Relaxed structures: P-1 HfZrO4(101) [baddeleyite (-101)] on P63/mmc BN(0001)

2 cells of HfZrO4(101) on 12 of BN(0001), with [010] along [11-20]; the film is strained by −3.5% and −3.6% in the plane and +4.5% along its normal. The learned potential PET-MAD placed the film on the substrate, for up to three pairs of terminations. DFT then relaxed up to 6 Å on each side of the interface, with the rest of the substrate held and the rest of the film rigid, and the same atoms of each slab alone.

The strained slab of P-1 HfZrO4(101) [baddeleyite (-101)] alone (20 Hf, 80 O and 20 Zr atoms), relaxed in r2SCAN+rVV10:
120
Lattice="-5.0046 0 0 0 -13.0023 0 0 0 34.56" pbc="T T F"
O -4.873 -9.923 6.933
O -4.873 -3.422 6.933
Hf -0.294 -11.649 7.832
O -4.237 -6.994 7.811
Hf -0.295 -5.148 7.832
O -4.237 -0.493 7.81
O -1.674 -6.757 8.024
O -1.674 -0.256 8.024
Hf -0.541 -8.523 8.218
Hf -0.541 -2.022 8.218
O -1.635 -10.341 8.624
O -1.635 -3.84 8.624
O -4.048 -11.424 9.304
O -4.048 -4.923 9.305
Zr -3.118 -6.828 9.582
Zr -3.118 -0.327 9.582
O -4.202 -8.735 9.783
O -4.202 -2.234 9.783
O -1.684 -8.314 10.179
O -1.684 -1.813 10.179
Zr -2.713 -10.187 10.348
Zr -2.713 -3.686 10.348
O -1.898 -12.045 10.73
O -1.897 -5.544 10.73
O -4.435 -6.65 11.263
O -4.435 -0.149 11.263
Hf -0.21 -8.474 11.777
Hf -0.21 -1.972 11.777
O -4.207 -10.395 11.933
O -4.207 -3.894 11.933
O -1.661 -9.98 12.234
O -1.661 -3.479 12.234
Hf -0.629 -11.891 12.349
Hf -0.629 -5.39 12.349
O -1.356 -7.241 12.918
O -1.356 -0.74 12.918
O -3.855 -8.298 13.29
O -3.855 -1.797 13.29
Zr -3.163 -10.173 13.864
Zr -3.163 -3.672 13.864
O -4.185 -12.089 14.011
O -4.185 -5.588 14.011
O -1.687 -11.64 14.298
O -1.687 -5.139 14.298
Zr -2.708 -7.052 14.447
Zr -2.708 -0.551 14.447
O -2.013 -8.93 15.017
O -2.013 -2.429 15.017
O -4.516 -9.987 15.392
O -4.516 -3.486 15.392
Hf -0.22 -11.868 15.924
Hf -0.22 -5.367 15.924
O -4.21 -7.284 16.077
O -4.21 -0.783 16.077
O -1.675 -6.825 16.379
O -1.675 -0.324 16.379
Hf -0.661 -8.743 16.532
Hf -0.661 -2.242 16.532
O -1.369 -10.623 17.065
O -1.369 -4.122 17.065
O -3.867 -11.681 17.437
O -3.867 -5.179 17.437
Zr -3.176 -7.054 18.011
Zr -3.176 -0.553 18.011
O -4.197 -8.97 18.158
O -4.197 -2.469 18.158
O -1.699 -8.521 18.446
O -1.699 -2.02 18.446
Zr -2.72 -10.435 18.595
Zr -2.72 -3.933 18.595
O -2.026 -12.312 19.164
O -2.026 -5.811 19.164
O -4.529 -6.868 19.54
O -4.529 -0.367 19.54
Hf -0.232 -8.749 20.072
Hf -0.232 -2.248 20.072
O -4.222 -10.666 20.225
O -4.222 -4.165 20.225
O -1.687 -10.207 20.527
O -1.687 -3.706 20.527
Hf -0.674 -12.125 20.679
Hf -0.674 -5.624 20.679
O -1.381 -7.504 21.213
O -1.381 -1.003 21.213
O -3.88 -8.561 21.585
O -3.88 -2.06 21.585
Zr -3.169 -10.407 22.187
Zr -3.169 -3.906 22.187
O -4.214 -12.314 22.309
O -4.214 -5.813 22.309
O -1.714 -11.91 22.587
O -1.714 -5.408 22.587
Zr -2.736 -7.321 22.744
Zr -2.736 -0.82 22.744
O -1.96 -9.143 23.285
O -1.96 -2.642 23.285
O -4.457 -10.25 23.808
O -4.457 -3.749 23.808
Hf -0.255 -12.113 24.185
Hf -0.255 -5.612 24.185
O -4.246 -7.486 24.344
O -4.246 -0.985 24.344
O -1.724 -7.056 24.747
O -1.724 -0.554 24.747
Hf -0.65 -8.965 24.944
Hf -0.65 -2.464 24.944
O -1.557 -10.869 25.232
O -1.557 -4.368 25.232
O -4.182 -11.958 25.899
O -4.182 -5.457 25.899
Zr -3.094 -7.28 26.319
Zr -3.094 -0.779 26.319
O -4.229 -9.045 26.502
O -4.229 -2.544 26.502
Zr -2.833 -10.648 26.7
O -1.763 -8.797 26.717
Zr -2.833 -4.146 26.7
O -1.763 -2.296 26.717
O -2.427 -12.376 27.626
O -2.427 -5.875 27.626

The interface (72 B, 20 Hf, 72 N, 80 O and 20 Zr atoms), relaxed in r2SCAN+rVV10:
264
Lattice="-5.0046 0 0 0 -13.0023 0 0 0 53.76" pbc="T T F"
N -3.737 -12.28 7.101
N -1.235 -12.28 7.101
B -4.988 -11.557 7.101
B -2.486 -11.557 7.101
N -4.988 -10.113 7.101
N -2.486 -10.113 7.101
B -3.737 -9.39 7.101
B -1.234 -9.39 7.101
N -3.737 -7.946 7.101
N -1.235 -7.946 7.101
B -4.988 -7.223 7.101
B -2.486 -7.223 7.101
N -4.988 -5.779 7.101
N -2.486 -5.779 7.101
B -3.737 -5.056 7.101
B -1.234 -5.056 7.101
N -3.737 -3.611 7.101
N -1.235 -3.611 7.101
B -4.988 -2.889 7.101
B -2.486 -2.889 7.101
N -4.988 -1.444 7.101
N -2.486 -1.444 7.101
B -3.737 -0.722 7.101
B -1.234 -0.722 7.101
B -3.763 -12.289 10.424
B -1.261 -12.289 10.424
N -2.512 -11.567 10.424
N -0.01 -11.567 10.424
B -2.512 -10.122 10.424
B -0.01 -10.122 10.424
N -3.763 -9.4 10.424
N -1.261 -9.4 10.424
B -3.763 -7.955 10.424
B -1.261 -7.955 10.424
N -2.512 -7.233 10.424
N -0.01 -7.233 10.424
B -2.512 -5.788 10.424
B -0.01 -5.788 10.424
N -3.763 -5.066 10.424
N -1.261 -5.066 10.424
B -3.763 -3.621 10.424
B -1.261 -3.621 10.424
N -2.512 -2.898 10.424
N -0.01 -2.898 10.424
B -2.512 -1.454 10.424
B -0.01 -1.454 10.424
N -3.763 -0.732 10.424
N -1.261 -0.732 10.424
N -3.753 -12.28 13.793
N -1.251 -12.28 13.793
B -2.502 -11.558 13.793
B 0 -11.558 13.793
N -2.502 -10.113 13.793
N 0 -10.113 13.793
B -3.753 -9.39 13.793
B -1.251 -9.39 13.793
N -3.753 -7.946 13.793
N -1.251 -7.946 13.793
B -2.502 -7.223 13.793
B 0 -7.223 13.793
N -2.502 -5.779 13.793
N 0 -5.779 13.793
B -3.753 -5.056 13.793
B -1.251 -5.056 13.793
N -3.753 -3.612 13.793
N -1.251 -3.612 13.793
B -2.502 -2.889 13.793
B 0 -2.889 13.793
N -2.502 -1.445 13.793
N 0 -1.445 13.793
B -3.753 -0.722 13.793
B -1.251 -0.722 13.793
B -3.753 -12.28 17.028
B -1.251 -12.28 17.028
N -2.502 -11.558 17.028
N 0 -11.558 17.028
B -2.502 -10.113 17.028
B 0 -10.113 17.028
N -3.753 -9.39 17.028
N -1.251 -9.39 17.028
B -3.753 -7.946 17.028
B -1.251 -7.946 17.028
N -2.502 -7.223 17.028
N 0 -7.223 17.028
B -2.502 -5.779 17.028
B 0 -5.779 17.028
N -3.753 -5.056 17.028
N -1.251 -5.056 17.028
B -3.753 -3.612 17.028
B -1.251 -3.612 17.028
N -2.502 -2.889 17.028
N 0 -2.889 17.028
B -2.502 -1.445 17.028
B 0 -1.445 17.028
N -3.753 -0.722 17.028
N -1.251 -0.722 17.028
N -2.506 -10.12 20.331
N -0.004 -10.12 20.328
B -3.757 -9.398 20.314
B -1.255 -9.398 20.312
N -3.758 -7.953 20.299
N -1.256 -7.952 20.301
B -2.507 -7.229 20.311
B -0.005 -7.23 20.308
N -2.507 -5.784 20.334
N -0.004 -5.785 20.34
N -3.756 -12.287 20.374
N -1.254 -12.287 20.374
B -2.505 -11.566 20.36
B -0.003 -11.566 20.36
B -3.758 -5.062 20.357
B -1.255 -5.062 20.357
N -3.757 -3.618 20.397
N -1.255 -3.618 20.399
B -2.506 -2.894 20.401
B -0.004 -2.894 20.405
N -2.505 -1.452 20.402
N -0.003 -1.451 20.409
B -3.756 -0.73 20.404
B -1.254 -0.73 20.401
N -2.541 -7.249 23.395
B -3.786 -7.973 23.528
B -1.298 -7.969 23.534
N -0.04 -7.256 23.549
N -0.037 -11.594 23.604
B -2.545 -10.164 23.604
B -0.033 -10.159 23.621
N -3.789 -9.426 23.592
B -2.546 -5.814 23.569
B -0.035 -5.811 23.613
B -3.799 -12.34 23.674
B -1.283 -12.332 23.691
N -2.541 -11.6 23.666
N -1.293 -9.423 23.679
N -3.792 -5.086 23.668
N -1.292 -5.095 23.699
N -3.806 -0.762 23.784
B -1.286 -3.665 23.931
B -0.042 -1.459 23.891
N -1.285 -0.749 23.878
B -3.796 -3.668 23.958
N -0.042 -2.934 24.011
N -2.537 -2.978 24.238
B -2.568 -1.397 24.358
O -2.645 -1.174 25.885
O -2.719 -7.72 26.035
Zr -2.18 -3.074 26.713
O -3.242 -11.348 26.83
Zr -2.194 -9.501 26.757
O -3.244 -4.879 26.836
O -0.775 -11.092 27.055
O -0.782 -4.579 27.053
Zr -1.876 -12.821 27.247
Zr -1.898 -6.376 27.255
O -0.817 -8.208 27.594
O -0.888 -1.691 27.594
O -3.471 -2.765 28.208
O -3.421 -9.282 28.297
Hf -4.334 -11.172 28.604
Hf -4.341 -4.675 28.599
O -3.276 -6.593 28.815
O -3.276 -0.085 28.787
O -0.751 -12.667 29.169
O -0.748 -6.17 29.176
Hf -4.745 -8.05 29.319
Hf -4.752 -1.551 29.287
O -0.542 -9.899 29.722
O -0.535 -3.396 29.72
O -3.036 -11.007 30.249
O -3.025 -4.49 30.228
Zr -2.265 -12.838 30.785
Zr -2.263 -6.331 30.787
O -3.29 -8.246 30.933
O -3.292 -1.745 30.915
O -0.79 -7.834 31.212
O -0.787 -1.333 31.206
Zr -1.833 -9.738 31.341
Zr -1.831 -3.231 31.337
O -1.117 -11.588 31.931
O -1.117 -5.087 31.931
O -3.62 -12.645 32.306
O -3.62 -6.144 32.306
Hf -4.327 -8.025 32.838
Hf -4.327 -1.524 32.838
O -3.313 -9.943 32.991
O -3.313 -3.441 32.991
O -0.778 -9.484 33.293
O -0.778 -2.982 33.293
Hf -4.769 -11.402 33.446
Hf -4.769 -4.901 33.446
O -0.472 -6.781 33.979
O -0.472 -0.279 33.979
O -2.971 -7.838 34.351
O -2.971 -1.337 34.351
Zr -2.279 -9.712 34.925
Zr -2.279 -3.211 34.925
O -3.301 -11.629 35.072
O -3.301 -5.128 35.072
O -0.803 -11.179 35.36
O -0.803 -4.678 35.36
Zr -1.824 -6.592 35.509
Zr -1.824 -0.091 35.509
O -1.129 -8.469 36.078
O -1.129 -1.968 36.078
O -3.632 -9.526 36.454
O -3.632 -3.025 36.454
Hf -4.34 -11.407 36.986
Hf -4.34 -4.906 36.986
O -3.325 -6.823 37.139
O -3.325 -0.322 37.139
O -0.79 -12.866 37.441
O -0.79 -6.365 37.441
Hf -4.782 -8.283 37.593
Hf -4.782 -1.782 37.593
O -0.484 -10.163 38.127
O -0.484 -3.662 38.127
O -2.983 -11.22 38.499
O -2.983 -4.719 38.499
Zr -2.291 -6.593 39.072
Zr -2.291 -0.092 39.072
O -3.313 -8.51 39.22
O -3.313 -2.008 39.22
O -0.815 -8.06 39.507
O -0.815 -1.559 39.507
Zr -1.836 -9.974 39.656
Zr -1.836 -3.473 39.656
O -1.141 -11.851 40.226
O -1.141 -5.35 40.226
O -3.644 -12.908 40.601
O -3.644 -6.407 40.601
Hf -4.37 -8.257 41.167
Hf -4.37 -1.756 41.167
O -3.336 -10.167 41.286
O -3.336 -3.666 41.286
O -0.795 -9.756 41.582
O -0.795 -3.255 41.582
Hf -4.79 -11.672 41.746
Hf -4.79 -5.171 41.746
O -0.565 -6.995 42.257
O -0.565 -0.494 42.257
O -3.096 -8.104 42.786
O -3.096 -1.602 42.786
Zr -2.286 -9.96 43.174
Zr -2.286 -3.459 43.174
O -3.315 -11.834 43.342
O -3.315 -5.332 43.342
O -0.796 -11.414 43.735
O -0.796 -4.913 43.735
Zr -1.885 -6.818 43.936
Zr -1.885 -0.317 43.936
O -0.958 -8.718 44.215
O -0.958 -2.217 44.215
O -3.354 -9.812 44.907
O -3.354 -3.311 44.907
Hf -4.457 -11.632 45.3
Hf -4.457 -5.13 45.3
O -3.331 -6.897 45.494
O -3.331 -0.396 45.494
Hf -4.705 -8.501 45.681
O -0.767 -6.651 45.719
Hf -4.705 -2 45.681
O -0.767 -0.15 45.719
O -0.128 -10.225 46.585
O -0.128 -3.724 46.585

The strained slab of P-1 HfZrO4(101) [baddeleyite (-101)] alone (20 Hf, 80 O and 20 Zr atoms), relaxed in r2SCAN+rVV10:
120
Lattice="-5.0046 0 0 0 -13.0023 0 0 0 34.56" pbc="T T F"
O -2.627 -7.778 6.934
O -2.626 -1.277 6.933
Zr -2.225 -9.514 7.85
Zr -2.225 -3.013 7.85
O -3.289 -11.358 7.855
O -3.29 -4.857 7.855
O -0.824 -11.112 8.06
O -0.824 -4.61 8.06
Zr -1.96 -12.881 8.237
Zr -1.96 -6.38 8.237
O -0.886 -8.2 8.673
O -0.887 -1.7 8.674
O -3.496 -9.281 9.331
O -3.497 -2.78 9.33
Hf -4.404 -11.191 9.623
Hf -4.404 -4.69 9.623
O -3.335 -6.601 9.816
O -3.335 -0.1 9.815
O -0.81 -12.669 10.215
O -0.81 -6.168 10.215
Hf -4.802 -8.045 10.374
Hf -4.802 -1.544 10.374
O -0.602 -9.907 10.754
O -0.602 -3.406 10.754
O -3.094 -11.011 11.278
O -3.094 -4.51 11.278
Zr -2.317 -12.834 11.818
Zr -2.317 -6.333 11.818
O -3.339 -8.248 11.97
O -3.339 -1.747 11.97
O -0.842 -7.842 12.255
O -0.842 -1.34 12.255
Zr -1.887 -9.747 12.377
Zr -1.886 -3.245 12.377
O -1.17 -11.596 12.973
O -1.17 -5.095 12.973
O -3.673 -12.653 13.348
O -3.673 -6.152 13.348
Hf -4.381 -8.033 13.88
Hf -4.381 -1.532 13.88
O -3.367 -9.95 14.033
O -3.367 -3.449 14.033
O -0.832 -9.491 14.335
O -0.832 -2.99 14.335
Hf -4.823 -11.409 14.488
Hf -4.823 -4.908 14.488
O -0.525 -6.788 15.021
O -0.525 -0.287 15.021
O -3.024 -7.845 15.393
O -3.024 -1.344 15.393
Zr -2.333 -9.72 15.967
Zr -2.333 -3.219 15.967
O -3.354 -11.636 16.114
O -3.354 -5.135 16.114
O -0.856 -11.187 16.402
O -0.856 -4.685 16.402
Zr -1.877 -6.599 16.551
Zr -1.877 -0.098 16.551
O -1.182 -8.477 17.12
O -1.182 -1.976 17.12
O -3.686 -9.534 17.496
O -3.686 -3.033 17.496
Hf -4.393 -11.415 18.028
Hf -4.393 -4.914 18.028
O -3.379 -6.831 18.181
O -3.379 -0.33 18.181
O -0.844 -12.873 18.483
O -0.844 -6.372 18.483
Hf -4.835 -8.29 18.635
Hf -4.835 -1.789 18.635
O -0.538 -10.17 19.169
O -0.538 -3.669 19.169
O -3.036 -11.227 19.541
O -3.036 -4.726 19.541
Zr -2.345 -6.601 20.114
Zr -2.345 -0.1 20.114
O -3.367 -8.517 20.262
O -3.367 -2.016 20.262
O -0.868 -8.068 20.549
O -0.868 -1.567 20.549
Zr -1.889 -9.981 20.698
Zr -1.889 -3.48 20.698
O -1.195 -11.859 21.268
O -1.195 -5.358 21.268
O -3.698 -12.916 21.643
O -3.698 -6.415 21.643
Hf -4.423 -8.264 22.209
Hf -4.423 -1.763 22.209
O -3.389 -10.175 22.328
O -3.389 -3.673 22.328
O -0.848 -9.764 22.624
O -0.848 -3.262 22.624
Hf -4.843 -11.68 22.788
Hf -4.843 -5.179 22.788
O -0.618 -7.003 23.299
O -0.618 -0.501 23.299
O -3.149 -8.111 23.828
O -3.149 -1.61 23.828
Zr -2.339 -9.968 24.216
Zr -2.339 -3.466 24.216
O -3.369 -11.841 24.384
O -3.369 -5.34 24.384
O -0.849 -11.422 24.777
O -0.849 -4.921 24.777
Zr -1.939 -6.825 24.978
Zr -1.939 -0.324 24.978
O -1.011 -8.725 25.257
O -1.011 -2.224 25.257
O -3.407 -9.82 25.949
O -3.407 -3.319 25.949
Hf -4.511 -11.639 26.342
Hf -4.511 -5.138 26.342
O -3.384 -6.904 26.536
O -3.384 -0.403 26.536
Hf -4.758 -8.509 26.723
Hf -4.758 -2.008 26.723
O -0.821 -6.659 26.761
O -0.821 -0.157 26.761
O -0.182 -10.233 27.627
O -0.182 -3.732 27.627
